Relaxed structures from a DFT study of OH adsorbed on Ir(111)

They can include metastable forms and reference structures, such as a clean host or a free molecule. Learned potentials proposed many of the starting structures, and made any amorphous part.

A slab (HIr96O), relaxed in rev-vdW-DF2 with the first 64 atoms held:
98
Lattice="10.9144 0 0 -5.4572 9.4522 0 0 0 27.5" pbc="T T F"
Ir 1.364 0.788 6
Ir 4.093 0.788 6
Ir 6.822 0.788 6
Ir 9.55 0.788 6
Ir 0 3.151 6
Ir 2.729 3.151 6
Ir 5.457 3.151 6
Ir 8.186 3.151 6
Ir -1.364 5.514 6
Ir 1.364 5.514 6
Ir 4.093 5.514 6
Ir 6.822 5.514 6
Ir -2.729 7.877 6
Ir 0 7.877 6
Ir 2.729 7.877 6
Ir 5.457 7.877 6
Ir 0 0 8.228
Ir 2.729 0 8.228
Ir 5.457 0 8.228
Ir 8.186 0 8.228
Ir -1.364 2.363 8.228
Ir 1.364 2.363 8.228
Ir 4.093 2.363 8.228
Ir 6.822 2.363 8.228
Ir -2.729 4.726 8.228
Ir 0 4.726 8.228
Ir 2.729 4.726 8.228
Ir 5.457 4.726 8.228
Ir -4.093 7.089 8.228
Ir -1.364 7.089 8.228
Ir 1.364 7.089 8.228
Ir 4.093 7.089 8.228
Ir 0 1.575 10.456
Ir 2.729 1.575 10.456
Ir 5.457 1.575 10.456
Ir 8.186 1.575 10.456
Ir -1.364 3.938 10.456
Ir 1.364 3.938 10.456
Ir 4.093 3.938 10.456
Ir 6.822 3.938 10.456
Ir -2.729 6.301 10.456
Ir 0 6.301 10.456
Ir 2.729 6.301 10.456
Ir 5.457 6.301 10.456
Ir -4.093 8.665 10.456
Ir -1.364 8.665 10.456
Ir 1.364 8.665 10.456
Ir 4.093 8.665 10.456
Ir 1.364 0.788 12.684
Ir 4.093 0.788 12.684
Ir 6.822 0.788 12.684
Ir 9.55 0.788 12.684
Ir 0 3.151 12.684
Ir 2.729 3.151 12.684
Ir 5.457 3.151 12.684
Ir 8.186 3.151 12.684
Ir -1.364 5.514 12.684
Ir 1.364 5.514 12.684
Ir 4.093 5.514 12.684
Ir 6.822 5.514 12.684
Ir -2.729 7.877 12.684
Ir 0 7.877 12.684
Ir 2.729 7.877 12.684
Ir 5.457 7.877 12.684
Ir 2.733 0.003 14.904
Ir 5.46 0.026 14.947
Ir -1.359 2.364 14.895
Ir 1.367 2.363 14.9
Ir 4.105 2.359 14.91
Ir 6.827 2.36 14.89
Ir -0.006 4.73 14.893
Ir 2.727 4.727 14.885
Ir 5.467 4.718 14.91
Ir 8.164 4.71 14.947
Ir -1.368 7.091 14.901
Ir 1.358 7.092 14.893
Ir 4.095 7.087 14.9
Ir 6.821 7.085 14.904
Ir -5.451 9.449 14.897
Ir 2.731 9.447 14.895
Ir 4.036 3.971 17.049
Ir 8.258 1.534 17.058
Ir 0.023 1.571 17.084
Ir 2.725 1.57 17.088
Ir 5.49 1.567 17.141
Ir -1.338 3.932 17.081
Ir 1.363 3.939 17.08
Ir 6.846 3.914 17.141
Ir -2.723 6.301 17.089
Ir 0.004 6.299 17.08
Ir 2.728 6.302 17.08
Ir 5.46 6.307 17.088
Ir 1.383 8.645 17.081
Ir 4.108 8.647 17.084
Ir -4.077 8.655 17.086
Ir -1.361 8.661 17.089
O 6.16 2.745 18.811
H 5.397 3.184 19.244

A slab (HIr96O), relaxed in rev-vdW-DF2 with the first 64 atoms held:
98
Lattice="10.9144 0 0 -5.4572 9.4522 0 0 0 27.5" pbc="T T F"
Ir 1.364 0.788 6
Ir 4.093 0.788 6
Ir 6.822 0.788 6
Ir 9.55 0.788 6
Ir 0 3.151 6
Ir 2.729 3.151 6
Ir 5.457 3.151 6
Ir 8.186 3.151 6
Ir -1.364 5.514 6
Ir 1.364 5.514 6
Ir 4.093 5.514 6
Ir 6.822 5.514 6
Ir -2.729 7.877 6
Ir 0 7.877 6
Ir 2.729 7.877 6
Ir 5.457 7.877 6
Ir 0 0 8.228
Ir 2.729 0 8.228
Ir 5.457 0 8.228
Ir 8.186 0 8.228
Ir -1.364 2.363 8.228
Ir 1.364 2.363 8.228
Ir 4.093 2.363 8.228
Ir 6.822 2.363 8.228
Ir -2.729 4.726 8.228
Ir 0 4.726 8.228
Ir 2.729 4.726 8.228
Ir 5.457 4.726 8.228
Ir -4.093 7.089 8.228
Ir -1.364 7.089 8.228
Ir 1.364 7.089 8.228
Ir 4.093 7.089 8.228
Ir 0 1.575 10.456
Ir 2.729 1.575 10.456
Ir 5.457 1.575 10.456
Ir 8.186 1.575 10.456
Ir -1.364 3.938 10.456
Ir 1.364 3.938 10.456
Ir 4.093 3.938 10.456
Ir 6.822 3.938 10.456
Ir -2.729 6.301 10.456
Ir 0 6.301 10.456
Ir 2.729 6.301 10.456
Ir 5.457 6.301 10.456
Ir -4.093 8.665 10.456
Ir -1.364 8.665 10.456
Ir 1.364 8.665 10.456
Ir 4.093 8.665 10.456
Ir 1.364 0.788 12.684
Ir 4.093 0.788 12.684
Ir 6.822 0.788 12.684
Ir 9.55 0.788 12.684
Ir 0 3.151 12.684
Ir 2.729 3.151 12.684
Ir 5.457 3.151 12.684
Ir 8.186 3.151 12.684
Ir -1.364 5.514 12.684
Ir 1.364 5.514 12.684
Ir 4.093 5.514 12.684
Ir 6.822 5.514 12.684
Ir -2.729 7.877 12.684
Ir 0 7.877 12.684
Ir 2.729 7.877 12.684
Ir 5.457 7.877 12.684
Ir -1.359 2.358 14.898
Ir 1.367 2.357 14.896
Ir 4.097 2.361 14.895
Ir 6.827 2.356 14.898
Ir -2.724 4.724 14.899
Ir 0.005 4.724 14.898
Ir 2.736 4.726 14.894
Ir 5.459 4.726 14.896
Ir -4.092 7.088 14.9
Ir -1.36 7.086 14.899
Ir 1.371 7.087 14.897
Ir 4.1 7.104 14.933
Ir 2.756 9.436 14.943
Ir 5.451 9.441 14.927
Ir -2.727 9.45 14.898
Ir 0.009 9.451 14.898
Ir 0.02 1.593 17.074
Ir 2.74 1.569 17.08
Ir 5.463 1.572 17.079
Ir 8.186 1.6 17.079
Ir -1.353 3.934 17.082
Ir 1.377 3.931 17.084
Ir 4.103 3.931 17.079
Ir 6.833 3.932 17.084
Ir -2.716 6.294 17.083
Ir 0.01 6.292 17.083
Ir 2.721 6.273 17.077
Ir 5.485 6.269 17.079
Ir -4.052 8.657 17.076
Ir -1.353 8.657 17.083
Ir 1.343 8.651 17.079
Ir 4.089 8.659 17.178
O 4.174 8.718 19.144
H 3.599 8.017 19.511

A slab (HIr96O), relaxed in rev-vdW-DF2 with the first 64 atoms held:
98
Lattice="10.9144 0 0 -5.4572 9.4522 0 0 0 27.5" pbc="T T F"
Ir 1.364 0.788 6
Ir 4.093 0.788 6
Ir 6.822 0.788 6
Ir 9.55 0.788 6
Ir 0 3.151 6
Ir 2.729 3.151 6
Ir 5.457 3.151 6
Ir 8.186 3.151 6
Ir -1.364 5.514 6
Ir 1.364 5.514 6
Ir 4.093 5.514 6
Ir 6.822 5.514 6
Ir -2.729 7.877 6
Ir 0 7.877 6
Ir 2.729 7.877 6
Ir 5.457 7.877 6
Ir 0 0 8.228
Ir 2.729 0 8.228
Ir 5.457 0 8.228
Ir 8.186 0 8.228
Ir -1.364 2.363 8.228
Ir 1.364 2.363 8.228
Ir 4.093 2.363 8.228
Ir 6.822 2.363 8.228
Ir -2.729 4.726 8.228
Ir 0 4.726 8.228
Ir 2.729 4.726 8.228
Ir 5.457 4.726 8.228
Ir -4.093 7.089 8.228
Ir -1.364 7.089 8.228
Ir 1.364 7.089 8.228
Ir 4.093 7.089 8.228
Ir 0 1.575 10.456
Ir 2.729 1.575 10.456
Ir 5.457 1.575 10.456
Ir 8.186 1.575 10.456
Ir -1.364 3.938 10.456
Ir 1.364 3.938 10.456
Ir 4.093 3.938 10.456
Ir 6.822 3.938 10.456
Ir -2.729 6.301 10.456
Ir 0 6.301 10.456
Ir 2.729 6.301 10.456
Ir 5.457 6.301 10.456
Ir -4.093 8.665 10.456
Ir -1.364 8.665 10.456
Ir 1.364 8.665 10.456
Ir 4.093 8.665 10.456
Ir 1.364 0.788 12.684
Ir 4.093 0.788 12.684
Ir 6.822 0.788 12.684
Ir 9.55 0.788 12.684
Ir 0 3.151 12.684
Ir 2.729 3.151 12.684
Ir 5.457 3.151 12.684
Ir 8.186 3.151 12.684
Ir -1.364 5.514 12.684
Ir 1.364 5.514 12.684
Ir 4.093 5.514 12.684
Ir 6.822 5.514 12.684
Ir -2.729 7.877 12.684
Ir 0 7.877 12.684
Ir 2.729 7.877 12.684
Ir 5.457 7.877 12.684
Ir 5.464 0.026 14.945
Ir -1.36 2.36 14.9
Ir 1.367 2.36 14.897
Ir 4.099 2.361 14.896
Ir 6.825 2.361 14.894
Ir 0.005 4.726 14.895
Ir 2.758 4.709 14.945
Ir 5.462 4.722 14.896
Ir 8.167 4.708 14.945
Ir -4.09 7.087 14.9
Ir -1.36 7.087 14.889
Ir 1.367 7.085 14.895
Ir 4.097 7.088 14.897
Ir -5.453 9.449 14.899
Ir 2.734 9.45 14.9
Ir -2.725 9.451 14.9
Ir 5.47 1.514 17.106
Ir 0.013 1.57 17.088
Ir 2.709 1.552 17.078
Ir 8.229 1.55 17.078
Ir -1.334 3.932 17.084
Ir 1.359 3.931 17.084
Ir 4.054 3.961 17.111
Ir 6.881 3.958 17.105
Ir -2.711 6.307 17.083
Ir 0.006 6.298 17.079
Ir 2.732 6.31 17.084
Ir 5.467 6.33 17.078
Ir -1.36 8.646 17.083
Ir 1.385 8.641 17.084
Ir -4.079 8.656 17.087
Ir 4.104 8.656 17.088
O 5.462 3.148 18.584
H 5.448 3.156 19.56
